Relaxed surfaces of Y2Mn3Al (R-3m)

Miller indices refer to the conventional cell with roughly a = 5.5 Å, c = 13.6 Å. A slab's termination, or an adsorbate's site, needn't be the most stable one. Unless it was free, the lattice is the bulk crystal's, which may come from another functional.

A (10-11) slab (8 Al, 24 Mn and 16 Y atoms, net moment 2.2 μB), relaxed in r2SCAN with the first 26 atoms held:
48
Lattice="5.56 0 0 0 9.7332 0 0 0 33.327" pbc="T T F"
Mn 0.088 1.708 12.157
Mn 2.868 6.575 12.157
Y 2.814 0.099 12.72
Y 0.034 4.966 12.72
Al 5.525 0.103 14.41
Mn 1.329 2.52 14.403
Mn 4.109 2.553 14.417
Al 2.745 4.97 14.41
Mn 1.329 7.42 14.417
Mn 4.109 7.386 14.403
Y 2.814 0.107 16.1
Y 0.034 4.974 16.1
Mn 2.868 3.365 16.663
Mn 0.088 8.232 16.663
Y 0.034 1.756 17.227
Y 2.814 6.623 17.227
Al 2.745 1.76 18.917
Mn 1.329 4.21 18.924
Mn 4.109 4.176 18.91
Al 5.525 6.627 18.917
Mn 1.329 9.043 18.91
Mn 4.109 9.077 18.924
Y 0.034 1.764 20.607
Y 2.814 6.63 20.607
Mn 2.868 0.155 21.17
Mn 0.088 5.022 21.17
Mn 2.941 0.124 7.81
Y 2.749 3.283 8.308
Y 0.085 8.208 8.263
Mn 1.329 0.93 9.885
Mn 4.185 0.876 9.888
Al 0.01 3.324 9.931
Mn 1.346 5.732 9.891
Mn 4.153 5.751 9.87
Al 2.813 8.153 9.9
Y 2.825 3.337 11.533
Y 0.043 8.191 11.553
Y 2.823 3.405 21.774
Y 0.045 8.259 21.794
Mn 4.109 0.933 23.442
Mn 1.405 0.987 23.439
Al 0.033 3.443 23.427
Mn 4.126 5.865 23.436
Al 2.789 8.272 23.396
Mn 1.373 5.846 23.457
Y 5.529 8.314 25.019
Y 2.865 3.389 25.064
Mn 0.161 1.74 25.517

A (10-11) slab (4 Al, 12 Mn and 8 Y atoms, net moment 0.6 μB), relaxed in r2SCAN with the first 12 atoms held:
24
Lattice="5.56 0 0 -2.78 4.8666 0 0 0 31.6435" pbc="T T F"
Y 2.814 3.317 12.157
Mn 0.088 1.708 12.72
Y 2.814 0.099 13.283
Al -0.035 0.103 14.973
Mn 1.329 2.52 14.966
Mn -1.451 2.553 14.98
Y 2.814 0.107 16.663
Mn 2.868 3.365 17.227
Y 0.034 1.756 17.79
Al 2.745 1.76 19.48
Mn -1.451 4.176 19.473
Mn 1.329 4.21 19.487
Y 0.081 1.683 7.658
Mn 2.84 0.087 8.264
Y 2.816 3.339 8.841
Mn 4.121 0.882 10.44
Mn 1.317 0.912 10.455
Al -0.015 3.311 10.46
Y 0.044 1.745 21.156
Mn 2.896 0.129 21.701
Y 2.843 3.387 22.387
Al -0.005 3.378 23.835
Mn 1.374 0.962 23.882
Mn 4.161 0.963 23.89

A (0001) slab (6 Al, 18 Mn and 12 Y atoms, net moment 1.4 μB), relaxed in r2SCAN:
36
Lattice="5.56 0 0 0 9.6032 0 0 0 29.0033" pbc="T T F"
Al 5.547 3.076 7.858
Y 2.83 4.499 8.22
Y 0.149 0.03 8.3
Mn 4.122 2.234 9.92
Mn 0.094 4.651 9.931
Mn 1.342 7.039 9.911
Mn 4.099 7.116 9.852
Mn 1.387 2.283 9.97
Mn 2.91 9.472 10.046
Y 2.85 4.669 11.558
Y 0.106 9.443 11.593
Al 2.778 1.466 12.235
Al 5.556 6.244 12.2
Y 0.053 3.034 12.799
Y 2.852 7.825 12.817
Mn 1.358 0.59 14.517
Mn 4.142 0.622 14.512
Mn 2.9 3.005 14.502
Mn 1.358 5.419 14.486
Mn 4.142 5.388 14.491
Mn 0.104 7.806 14.502
Y 0.053 2.975 16.204
Y 2.852 7.787 16.186
Al 2.778 4.544 16.768
Al 5.556 9.368 16.804
Y 2.85 1.34 17.445
Y 0.106 6.17 17.41
Mn 1.387 3.726 19.033
Mn 2.91 6.141 18.958
Mn 0.094 1.358 19.072
Mn 4.122 3.776 19.083
Mn 1.342 8.574 19.092
Mn 4.099 8.496 19.151
Y 0.149 5.979 20.703
Y 2.83 1.51 20.783
Al 5.547 2.934 21.146

A (11-23) slab (6 Al, 18 Mn and 12 Y atoms, net moment 0.1 μB), relaxed in r2SCAN with the first 12 atoms held:
36
Lattice="5.6046 0 0 2.877 9.1621 0 0 0 28.6167" pbc="T T F"
Mn 4.225 5.342 12.399
Y 1.363 1.18 13.24
Mn 4.136 2.867 13.453
Al 2.771 7.436 13.482
Mn 5.545 7.431 13.467
Y 6.975 4.507 13.842
Mn 4.166 0.328 14.774
Y 4.18 5.329 15.615
Mn 5.486 2.417 15.842
Mn 6.954 7.015 15.828
Al 2.711 2.421 15.857
Y 4.187 8.655 16.217
Mn 6.996 6.263 7.857
Y 4.252 1.969 8.471
Mn 1.422 3.755 8.777
Al 5.613 8.35 8.841
Mn 2.78 8.298 8.872
Y 4.214 5.436 9.087
Mn 1.387 1.197 10.047
Y 7.009 6.177 10.92
Mn 2.758 3.276 11.038
Al 5.529 3.273 11.071
Mn 4.203 7.873 11.104
Y 4.159 0.383 11.466
Mn 6.971 4.467 17.146
Y 4.154 0.259 17.973
Mn 1.27 2.039 18.196
Mn 2.651 6.523 18.231
Al 5.553 6.534 18.25
Y 4.115 3.64 18.54
Mn 4.164 8.584 19.465
Mn 2.627 1.515 20.424
Al 5.483 1.529 20.438
Y 6.861 4.388 20.456
Mn 4.018 6.163 20.498
Y 6.982 7.829 20.885

A (02-21) slab (10 Al, 30 Mn and 20 Y atoms, net moment 1.4 μB), relaxed in r2SCAN with the first 18 atoms held:
60
Lattice="9.7332 0 0 3.3133 10.5904 0 0 0 27.1302" pbc="T T F"
Y 3.309 4.755 11.553
Y 4.966 10.05 11.553
Al 6.523 0.935 12.382
Al 8.18 6.23 12.382
Y 1.661 2.337 13.328
Y 3.317 7.633 13.328
Mn 4.107 0.225 13.546
Mn 8.94 0.213 13.539
Mn 5.763 5.52 13.546
Mn 10.596 5.508 13.539
Mn 4.918 2.788 13.669
Mn 6.575 8.084 13.669
Y 8.176 3.296 13.919
Y 9.833 8.591 13.919
Al 3.313 4.771 14.748
Al 4.97 10.066 14.748
Y 6.527 0.878 15.694
Y 8.184 6.173 15.694
Al 6.49 3.823 7.966
Y 1.687 5.207 8.661
Y 3.33 10.544 8.671
Mn 8.862 3.133 8.933
Mn 10.614 8.403 8.919
Mn 4.123 3.151 8.975
Mn 4.893 5.673 9.013
Mn 5.764 8.455 9.03
Mn 3.211 0.398 9.087
Y 6.484 0.903 9.097
Y 8.16 6.202 9.143
Al 1.65 2.425 10.047
Al 3.328 7.701 10.046
Y 6.575 3.777 11.038
Y 8.221 9.093 11.01
Mn 4.091 1.666 11.188
Mn 8.985 1.651 11.155
Mn 9.818 4.296 11.243
Mn 5.765 6.939 11.18
Mn 10.649 6.943 11.155
Mn 11.461 9.591 11.231
Mn 7.365 9.35 15.85
Mn 5.7 4.067 15.874
Mn 10.621 4.081 15.967
Mn 12.294 9.382 15.962
Mn 9.769 1.308 16.086
Mn 11.442 6.589 16.072
Y 3.297 1.819 16.197
Y 4.959 7.127 16.267
Al 8.219 3.303 17.127
Al 9.844 8.627 17.104
Mn 5.712 2.609 18.096
Y 3.405 4.746 18.1
Mn 7.421 7.908 18.058
Y 5.047 10.062 18.089
Mn 0.975 2.618 18.189
Mn 6.606 5.204 18.158
Mn 2.525 7.951 18.172
Mn 8.203 10.533 18.181
Y 8.032 0.451 18.644
Y 9.765 5.711 18.614
Al 3.428 1.874 19.224

A (01-15) slab (12 Al, 36 Mn and 24 Y atoms, net moment 0.5 μB), relaxed in r2SCAN with the first 26 atoms held:
72
Lattice="9.5595 0 0 3.2338 10.6393 0 0 0 29.6877" pbc="T T F"
Mn 10.329 2.58 12.446
Mn 11.946 7.9 12.446
Y 5.572 4.082 13.354
Y 7.189 9.401 13.354
Al 3.191 1.972 13.645
Mn 7.982 1.996 13.627
Al 4.808 7.292 13.645
Mn 9.599 7.316 13.627
Mn 8.783 4.658 13.663
Mn 10.4 9.978 13.663
Y 2.386 5.05 13.936
Y 4.003 10.37 13.936
Mn 5.541 1.13 14.844
Mn 7.158 6.449 14.844
Y 10.343 2.631 15.752
Y 11.96 7.951 15.752
Mn 3.193 0.546 16.025
Al 7.962 0.522 16.043
Al 9.579 5.841 16.043
Mn 4.81 5.865 16.025
Mn 3.994 3.208 16.061
Mn 5.611 8.528 16.061
Y 7.157 3.6 16.334
Y 8.774 8.92 16.334
Mn 2.369 4.999 17.242
Mn 3.986 10.319 17.242
Mn 8.737 0.269 7.951
Y 5.587 6.97 8.548
Y 4.002 1.635 8.552
Mn 7.143 2.297 8.949
Al 4.812 10.219 8.92
Mn 9.601 10.236 8.907
Al 3.224 4.871 8.954
Mn 7.937 4.946 8.964
Mn 8.698 7.606 8.953
Y 10.304 2.752 9.118
Y 11.911 7.945 9.142
Mn 5.524 4.035 10.106
Mn 7.125 9.368 10.078
Y 8.753 0.243 10.988
Y 10.381 5.499 11.057
Mn 2.372 0.813 11.203
Mn 3.183 3.389 11.181
Mn 3.983 6.132 11.211
Mn 4.787 8.727 11.17
Al 7.978 3.419 11.28
Al 9.606 8.742 11.265
Y 5.507 1.166 11.509
Y 7.125 6.498 11.504
Y 5.589 1.143 18.181
Y 7.214 6.47 18.184
Al 4.8 4.388 18.409
Al 6.392 9.718 18.422
Mn 8.774 1.696 18.516
Mn 9.618 4.423 18.485
Mn 10.379 7.022 18.506
Mn 11.233 9.737 18.476
Y 3.953 7.459 18.629
Y 2.379 2.18 18.7
Mn 7.19 3.518 19.605
Mn 8.789 8.876 19.581
Y 4.029 10.341 20.546
Y 2.501 5.128 20.572
Mn 4.86 2.987 20.74
Mn 5.681 5.634 20.725
Mn 6.519 8.271 20.735
Al 11.167 8.271 20.734
Mn 3.991 0.317 20.779
Al 9.579 2.949 20.769
Y 7.078 0.677 21.15
Y 8.772 6.019 21.122
Mn 2.4 2.193 21.735

A (01-12) slab (6 Al, 18 Mn and 12 Y atoms), relaxed in r2SCAN with the first 12 atoms held:
36
Lattice="5.6046 0 0 0.1191 11.0959 0 0 0 26.1509" pbc="T T F"
Mn 1.378 1.366 11.572
Mn 1.438 6.914 11.572
Mn 1.467 4.054 11.679
Mn 1.527 9.602 11.679
Y 4.217 2.681 12.626
Y 4.276 8.229 12.626
Mn 2.788 5.485 13.538
Mn 2.847 11.033 13.538
Al 5.618 5.482 13.554
Al 5.677 11.03 13.554
Y 1.423 2.665 14.579
Y 1.482 8.213 14.579
Mn 4.232 1.303 7.945
Mn 4.304 4.152 7.872
Mn 4.292 6.851 7.945
Mn 4.363 9.7 7.872
Y 1.475 5.487 8.702
Y 1.535 11.035 8.702
Mn 5.609 2.731 9.662
Al 2.784 2.767 9.7
Al 2.843 8.315 9.7
Mn 5.669 8.279 9.662
Y 4.268 5.477 10.672
Y 4.328 11.025 10.672
Mn 4.199 1.214 15.621
Mn 4.179 4.114 15.554
Mn 4.259 6.761 15.621
Mn 4.239 9.662 15.554
Y 1.444 5.449 16.457
Y 1.503 10.997 16.457
Mn 5.527 2.704 17.383
Mn 5.587 8.252 17.383
Al 2.727 2.673 17.459
Al 2.786 8.221 17.459
Y 4.205 5.413 18.385
Y 4.265 10.961 18.385

A (21-31) slab (6 Al, 18 Mn and 12 Y atoms), relaxed in r2SCAN with the first 14 atoms held:
36
Lattice="5.6046 0 0 2.788 12.0598 0 0 0 25.9372" pbc="T T F"
Mn 1.408 5.471 11.071
Y 1.392 0.361 11.258
Al 2.741 3.187 11.893
Mn 5.515 3.173 11.887
Mn 4.136 9.202 11.865
Y 4.157 6.093 12.618
Mn 4.195 1.045 12.875
Y 6.968 7.995 13.062
Mn 1.319 4.776 13.67
Al 2.711 10.821 13.697
Mn 5.486 10.806 13.691
Y 1.34 1.667 14.422
Mn 4.166 8.679 14.679
Y 4.15 3.569 14.867
Y 7.206 9.186 7.81
Mn 1.43 6.003 8.421
Mn 5.606 11.977 8.424
Al 2.824 11.979 8.458
Y 1.353 2.82 9.03
Mn 4.264 9.857 9.323
Y 4.201 4.882 9.45
Mn 4.175 1.543 10.088
Mn 2.74 7.612 10.128
Al 5.564 7.615 10.13
Y 6.999 10.458 10.835
Mn 4.069 0.291 15.463
Mn 2.662 6.354 15.51
Al 5.503 6.354 15.477
Y 6.907 9.176 16.293
Mn 1.313 4.2 16.391
Y 4.116 11.217 16.692
Mn 4.026 7.922 17.136
Mn 5.414 1.982 17.179
Al 2.632 2.013 17.266
Y 4.124 4.838 17.871
Mn 6.904 11.889 18.096

A (10-14) slab (8 Al, 24 Mn and 16 Y atoms, net moment 0.6 μB), relaxed in r2SCAN with the first 20 atoms held:
48
Lattice="9.5595 0 0 3.2161 9.1047 0 0 0 26.5085" pbc="T T F"
Mn 2.325 0.066 11.943
Y 7.127 1.821 11.923
Mn 10.338 2.473 11.882
Y 3.941 2.95 11.908
Mn 8.712 4.618 11.943
Y 3.955 6.373 11.923
Mn 7.166 7.026 11.882
Y 10.329 7.503 11.908
Al 4.746 0.181 13.282
Mn 9.537 0.192 13.254
Mn 6.365 4.744 13.254
Al 11.133 4.733 13.282
Mn 7.095 0.096 14.745
Y 2.339 1.851 14.726
Mn 5.549 2.504 14.684
Y 8.712 2.981 14.71
Mn 3.924 4.649 14.745
Y 8.726 6.404 14.726
Mn 11.937 7.056 14.684
Y 5.54 7.533 14.71
Mn 6.227 4.619 7.792
Al 4.817 0.193 7.928
Al 1.658 4.686 7.925
Y 8.767 6.381 8.976
Y 5.516 7.426 9.036
Y 2.456 1.845 9.103
Y 8.698 2.958 9.104
Mn 5.544 2.424 9.16
Mn 11.876 6.926 9.215
Mn 7.063 0.076 9.31
Mn 3.91 4.647 9.294
Mn 4.73 0.117 10.538
Al 9.542 0.179 10.458
Al 6.382 4.739 10.51
Mn 11.124 4.691 10.534
Al 9.476 0.184 15.974
Mn 4.787 0.28 16.039
Al 6.291 4.739 16.092
Mn 11.177 4.809 16.052
Mn 2.282 0.146 17.306
Mn 8.698 4.715 17.289
Mn 7.182 7.182 17.331
Mn 10.275 2.546 17.377
Y 4 6.443 17.413
Y 7.171 1.874 17.451
Y 3.81 2.846 17.474
Y 10.382 7.543 17.564
Mn 9.582 0.218 18.653

A (11-20) slab (8 Al, 24 Mn and 16 Y atoms, net moment 1.6 μB), relaxed in r2SCAN with the first 20 atoms held:
48
Lattice="9.6032 0 0 -3.3581 9.1355 0 0 0 26.4199" pbc="T T F"
Al 0 0 11.846
Al 3.123 4.568 11.846
Y 6.39 0.58 11.915
Y 6.336 3.988 11.915
Y -0.091 5.147 11.915
Y -0.144 8.556 11.915
Mn 1.561 2.284 11.969
Mn 4.684 6.852 11.969
Mn -0.827 2.27 13.21
Mn 3.95 2.297 13.21
Mn 2.295 6.838 13.21
Mn 7.072 6.865 13.21
Al 4.802 0 14.626
Al -1.679 4.568 14.626
Y 1.588 0.58 14.695
Mn 6.363 2.284 14.749
Y 1.535 3.988 14.695
Y 4.71 5.147 14.695
Mn -0.118 6.852 14.749
Y 4.657 8.556 14.695
Mn -0.832 2.266 7.93
Mn 3.954 2.302 7.93
Y 1.6 0.558 9.105
Y 1.523 4.009 9.105
Y 4.825 5.119 9.145
Y 4.542 8.584 9.145
Al -1.664 4.57 9.167
Al 1.428 9.133 9.167
Mn 6.363 2.284 9.336
Mn -0.118 6.852 9.277
Mn 7.076 6.846 10.447
Mn 2.292 6.858 10.447
Mn -0.816 2.313 10.485
Mn 3.938 2.255 10.485
Mn -2.48 6.842 15.908
Mn 2.244 6.861 15.908
Mn 4.021 2.268 15.982
Mn 8.704 2.299 15.982
Al 0.031 0.01 17.321
Mn 1.561 2.284 17.288
Al 3.091 4.558 17.321
Mn 4.684 6.852 17.367
Y 6.528 0.51 17.452
Y 6.197 4.058 17.452
Y -0.115 5.043 17.502
Y -0.121 8.66 17.502
Mn -2.512 6.84 18.462
Mn 2.277 6.863 18.462

A (10-17) slab (12 Al, 36 Mn and 24 Y atoms, net moment 1 μB), relaxed in r2SCAN with the first 26 atoms held:
72
Lattice="11.1199 0 0 -2.78 12.1718 0 0 0 26.1114" pbc="T T F"
Mn 2.868 6.221 11.254
Mn 8.428 6.221 11.254
Y 2.814 11.336 11.486
Y 8.374 11.336 11.486
Mn 1.329 8.463 12.147
Mn 6.889 8.463 12.147
Al -0.035 2.36 12.155
Al 5.525 2.36 12.155
Mn -1.451 8.43 12.163
Mn 4.109 8.43 12.163
Y 0.034 5.557 12.824
Y 5.594 5.557 12.824
Mn 0.088 10.672 13.056
Mn 5.648 10.672 13.056
Y 2.814 3.615 13.288
Y 8.374 3.615 13.288
Mn 1.329 0.742 13.949
Mn 6.889 0.742 13.949
Mn 4.109 0.709 13.965
Mn 9.669 0.709 13.965
Al 2.745 6.811 13.957
Al 8.305 6.811 13.957
Y 2.814 10.007 14.626
Y 8.374 10.007 14.626
Mn 0.088 2.95 14.858
Mn 5.648 2.95 14.858
Mn 5.542 9.593 7.759
Y 2.858 2.603 8.014
Y 8.516 2.572 8.006
Mn 6.886 11.702 8.638
Mn -1.468 11.833 8.6
Mn 4.099 11.833 8.576
Al 2.764 5.641 8.697
Al 8.35 5.627 8.702
Mn 1.321 11.781 8.687
Y 2.769 8.816 9.198
Y 8.325 8.801 9.215
Mn 5.678 1.783 9.54
Mn 0.092 1.746 9.553
Y 0.062 6.7 9.635
Y 5.611 6.735 9.554
Mn 1.32 3.974 10.32
Mn 6.897 3.983 10.306
Al -0.048 10.022 10.295
Mn 4.115 4.023 10.366
Mn 9.68 4.004 10.381
Al 5.514 10.033 10.41
Y 2.843 1.138 11
Y 8.412 1.133 10.979
Y 0.062 8.034 15.111
Y 5.635 8.037 15.132
Mn 6.905 5.148 15.74
Mn 1.331 5.168 15.736
Al 5.514 11.31 15.702
Mn 4.116 5.193 15.797
Mn 9.66 5.193 15.8
Al -0.047 11.32 15.816
Y 2.849 2.471 16.472
Y 8.387 2.437 16.562
Mn 2.901 7.391 16.574
Mn 8.431 7.421 16.555
Y -0.017 0.368 16.896
Y 5.552 0.359 16.916
Al 0.008 3.536 17.405
Al 5.546 3.539 17.419
Mn 1.319 9.561 17.423
Mn -1.472 9.508 17.507
Mn 4.098 9.514 17.536
Mn 6.884 9.64 17.474
Y 0.068 6.573 18.1
Y 5.747 6.594 18.102
Mn 5.541 11.749 18.354
